Relaxed structures: Fm-3m TiN(100) on R32 Ni3S2(10-11)

9 cells of TiN(100) on 5 of Ni3S2(10-11), with [01-1] along [2-31-1]; the film is strained by +0.6% and −0.3% in the plane and +0.2% along its normal. The learned potential PET-MAD placed the film on the substrate, for up to three pairs of terminations. DFT then relaxed up to 6 Å on each side of the interface, with the rest of the substrate held and the rest of the film rigid, and the same atoms of each slab alone.

The interface (54 N, 45 Ni, 30 S and 54 Ti atoms), relaxed in r2SCAN+rVV10:
183
Lattice="-8.0037 4.0212 0 -4.0993 -8.0423 0 0 0 38.4" pbc="T T F"
S -11.088 -2.97 7.61
S -7.066 -2.97 7.61
S -3.045 -2.97 7.61
S -7.028 1.051 7.61
S -3.006 1.051 7.61
Ni -9.087 -3.802 7.743
Ni -5.066 -3.802 7.743
Ni -9.048 0.219 7.743
Ni -5.027 0.219 7.743
Ni -1.005 0.219 7.743
Ni -7.023 -4.97 8.603
Ni -3.001 -4.97 8.603
Ni -6.984 -0.949 8.603
Ni -2.962 -0.949 8.603
Ni -6.945 3.072 8.603
S -9.02 -4.945 9.634
S -4.999 -4.945 9.634
S -8.981 -0.923 9.634
S -4.96 -0.923 9.634
S -0.939 -0.924 9.634
Ni -3.978 -6.933 9.7
Ni -7.96 -2.912 9.7
Ni -3.939 -2.912 9.7
Ni -7.921 1.109 9.7
Ni -3.9 1.109 9.7
Ni -9.048 -3.977 11.633
Ni -5.027 -3.977 11.633
Ni -9.009 0.044 11.633
Ni -4.988 0.044 11.633
Ni -0.967 0.044 11.633
S -11.036 -2.979 11.678
S -7.015 -2.98 11.678
S -2.994 -2.979 11.678
S -6.976 1.042 11.678
S -2.955 1.042 11.678
Ni -7.027 -5.009 12.657
Ni -3.005 -5.009 12.657
Ni -6.987 -0.988 12.657
Ni -2.966 -0.988 12.657
Ni -6.949 3.034 12.657
S -9.049 -5.007 13.625
S -9.006 -0.975 13.634
S -4.996 -0.984 13.617
S -0.961 -0.955 13.644
Ni -4.053 -6.997 13.707
S -5.02 -4.983 13.652
Ni -8.04 -2.978 13.667
Ni -4.013 -2.982 13.687
Ni -3.975 1.04 13.673
Ni -7.999 1.059 13.685
Ni -9.1 -4.044 15.611
S -7.069 -3.014 15.647
Ni -9.08 0.004 15.611
Ni -5.09 -0.01 15.586
Ni -5.056 -3.941 15.721
S -11.072 -3.038 15.714
S -3.044 -3.026 15.669
Ni -0.995 0.03 15.702
S -7.059 1.023 15.704
S -2.992 0.987 15.656
Ni -7.035 -5.068 16.646
Ni -3.024 -5.058 16.712
Ni -7.058 -1.011 16.716
Ni -3.063 -1.044 16.692
Ni -7 3.057 16.83
S -5.019 -5.112 17.593
S -9.034 -5.023 17.615
S -5.06 -0.952 17.642
Ni -4.115 1.043 17.592
Ni -8.067 -3.052 17.697
S -9.037 -0.951 17.688
S -1.079 -0.943 17.658
Ni -8.18 1.077 17.685
Ni -4.138 -7.043 18.27
Ni -5.393 -3.063 18.363
Ti -4.615 -5.062 20.102
N -3.914 -7.071 20.169
N -6.619 -5.725 20.216
N -2.597 -4.37 20.227
Ti -7.314 -3.724 20.201
N -5.241 -3.038 20.241
Ti -9.88 -2.348 20.189
Ti -5.879 -0.99 20.201
Ti -8.569 0.283 20.211
Ti -1.89 0.272 20.219
N -6.532 0.975 20.19
Ti -4.523 1.654 20.242
Ti -7.178 2.941 20.227
N -9.294 -4.382 20.301
Ti -3.188 -2.373 20.302
N -7.882 -1.689 20.271
N -1.226 -1.725 20.297
N -3.84 -0.374 20.26
N -9.92 -2.373 22.25
Ti -3.936 -7.046 22.286
Ti -6.584 -5.72 22.32
N -4.591 -5.061 22.252
Ti -9.282 -4.375 22.329
Ti -2.592 -4.411 22.32
N -7.264 -3.718 22.268
Ti -5.256 -3.065 22.305
N -3.221 -2.379 22.283
Ti -7.889 -1.706 22.328
Ti -1.192 -1.711 22.335
N -5.882 -1.033 22.265
Ti -3.875 -0.355 22.336
N -8.559 0.302 22.284
N -1.852 0.303 22.259
Ti -6.549 0.964 22.333
N -4.521 1.649 22.279
N -7.189 2.983 22.255
N -3.936 -7.069 24.405
N -6.603 -5.726 24.43
Ti -4.587 -5.063 24.414
N -9.27 -4.385 24.436
N -2.57 -4.388 24.43
Ti -7.251 -3.721 24.41
N -5.237 -3.049 24.416
Ti -9.929 -2.372 24.404
Ti -3.222 -2.38 24.399
N -7.907 -1.707 24.433
N -1.203 -1.708 24.437
Ti -5.889 -1.029 24.401
N -3.866 -0.368 24.436
Ti -8.55 0.302 24.41
Ti -1.846 0.315 24.402
N -6.537 0.975 24.433
Ti -4.521 1.638 24.402
Ti -7.191 2.982 24.395
Ti -3.935 -7.067 26.53
Ti -6.603 -5.727 26.53
N -4.584 -5.058 26.5
Ti -9.271 -4.386 26.53
Ti -2.569 -4.386 26.53
N -7.252 -3.718 26.5
Ti -5.237 -3.046 26.53
N -9.92 -2.377 26.5
N -3.218 -2.377 26.5
Ti -7.905 -1.705 26.53
Ti -1.203 -1.705 26.53
N -5.885 -1.037 26.5
Ti -3.87 -0.365 26.53
N -8.553 0.304 26.5
N -1.851 0.303 26.5
Ti -6.538 0.975 26.53
N -4.519 1.644 26.5
N -7.187 2.984 26.5
N -3.933 -7.069 28.629
N -6.601 -5.729 28.629
Ti -4.586 -5.058 28.609
N -9.269 -4.388 28.629
N -2.567 -4.388 28.629
Ti -7.254 -3.718 28.609
N -5.235 -3.048 28.629
Ti -9.921 -2.377 28.609
Ti -3.219 -2.377 28.609
N -7.903 -1.708 28.629
N -1.2 -1.708 28.629
Ti -5.887 -1.037 28.609
N -3.868 -0.367 28.629
Ti -8.555 0.304 28.609
Ti -1.853 0.304 28.609
N -6.536 0.973 28.629
Ti -4.521 1.644 28.609
Ti -7.189 2.984 28.609
Ti -3.933 -7.069 30.608
Ti -6.601 -5.728 30.608
Ti -9.269 -4.388 30.608
Ti -2.567 -4.388 30.608
Ti -5.235 -3.048 30.608
Ti -7.903 -1.707 30.608
Ti -1.2 -1.707 30.608
Ti -3.868 -0.367 30.608
Ti -6.536 0.974 30.608
N -4.583 -5.057 30.789
N -7.251 -3.716 30.789
N -9.919 -2.376 30.789
N -3.217 -2.376 30.789
N -5.885 -1.035 30.789
N -8.553 0.305 30.789
N -1.851 0.305 30.789
N -4.518 1.645 30.789
N -7.186 2.986 30.789

The strained slab of Fm-3m TiN(100) alone (54 N and 54 Ti atoms), relaxed in r2SCAN+rVV10:
108
Lattice="-8.0037 4.0212 0 -4.0993 -8.0423 0 0 0 24" pbc="T T F"
N -3.923 -7.076 6.702
N -6.591 -5.736 6.702
N -9.258 -4.396 6.702
N -2.556 -4.396 6.702
N -5.224 -3.055 6.702
N -7.892 -1.715 6.702
N -1.19 -1.715 6.702
N -3.858 -0.375 6.702
N -6.526 0.966 6.702
Ti -4.573 -5.066 6.869
Ti -7.241 -3.725 6.869
Ti -9.909 -2.385 6.869
Ti -3.207 -2.385 6.869
Ti -5.875 -1.044 6.869
Ti -8.543 0.296 6.869
Ti -1.841 0.296 6.869
Ti -4.509 1.636 6.869
Ti -7.176 2.977 6.869
N -4.574 -5.066 8.834
N -7.241 -3.725 8.834
N -9.909 -2.385 8.834
N -3.207 -2.385 8.834
N -5.875 -1.045 8.834
N -8.543 0.296 8.834
N -1.841 0.296 8.834
N -4.508 1.636 8.834
N -7.176 2.977 8.834
Ti -3.923 -7.076 8.896
Ti -6.591 -5.736 8.896
Ti -9.258 -4.396 8.896
Ti -2.556 -4.395 8.896
Ti -5.224 -3.055 8.896
Ti -7.892 -1.715 8.896
Ti -1.19 -1.715 8.896
Ti -3.858 -0.374 8.896
Ti -6.526 0.966 8.896
Ti -4.573 -5.066 10.939
Ti -7.241 -3.725 10.939
Ti -9.909 -2.385 10.939
Ti -3.207 -2.385 10.939
Ti -5.875 -1.044 10.939
Ti -8.543 0.296 10.939
Ti -1.84 0.296 10.939
Ti -4.508 1.636 10.939
Ti -7.176 2.977 10.939
N -3.923 -7.076 10.983
N -6.591 -5.736 10.983
N -9.259 -4.395 10.983
N -2.556 -4.395 10.983
N -5.224 -3.055 10.983
N -7.892 -1.715 10.983
N -1.19 -1.715 10.983
N -3.858 -0.374 10.983
N -6.526 0.966 10.983
N -4.572 -5.067 13.044
N -7.24 -3.726 13.044
N -9.908 -2.386 13.044
N -3.206 -2.386 13.044
N -5.873 -1.046 13.044
N -8.541 0.295 13.044
N -1.839 0.295 13.044
N -4.507 1.635 13.044
N -7.175 2.976 13.044
Ti -3.924 -7.076 13.074
Ti -6.591 -5.735 13.074
Ti -9.259 -4.395 13.074
Ti -2.557 -4.395 13.074
Ti -5.225 -3.055 13.074
Ti -7.893 -1.714 13.074
Ti -1.191 -1.714 13.074
Ti -3.858 -0.374 13.074
Ti -6.526 0.967 13.074
N -3.921 -7.078 15.173
N -6.589 -5.737 15.173
Ti -4.574 -5.067 15.153
N -9.257 -4.397 15.173
N -2.555 -4.397 15.173
Ti -7.242 -3.726 15.153
N -5.223 -3.057 15.173
Ti -9.909 -2.386 15.153
Ti -3.207 -2.386 15.153
N -7.891 -1.716 15.173
N -1.188 -1.716 15.173
Ti -5.875 -1.045 15.153
N -3.856 -0.376 15.173
Ti -8.543 0.295 15.153
Ti -1.841 0.295 15.153
N -6.524 0.964 15.173
Ti -4.509 1.635 15.153
Ti -7.177 2.976 15.153
Ti -3.921 -7.077 17.152
Ti -6.589 -5.737 17.152
Ti -9.257 -4.397 17.152
Ti -2.555 -4.397 17.152
Ti -5.223 -3.056 17.152
Ti -7.891 -1.716 17.152
Ti -1.188 -1.716 17.152
Ti -3.856 -0.376 17.152
Ti -6.524 0.965 17.152
N -4.571 -5.065 17.333
N -7.239 -3.725 17.333
N -9.907 -2.385 17.333
N -3.205 -2.385 17.333
N -5.873 -1.044 17.333
N -8.541 0.296 17.333
N -1.839 0.296 17.333
N -4.506 1.637 17.333
N -7.174 2.977 17.333
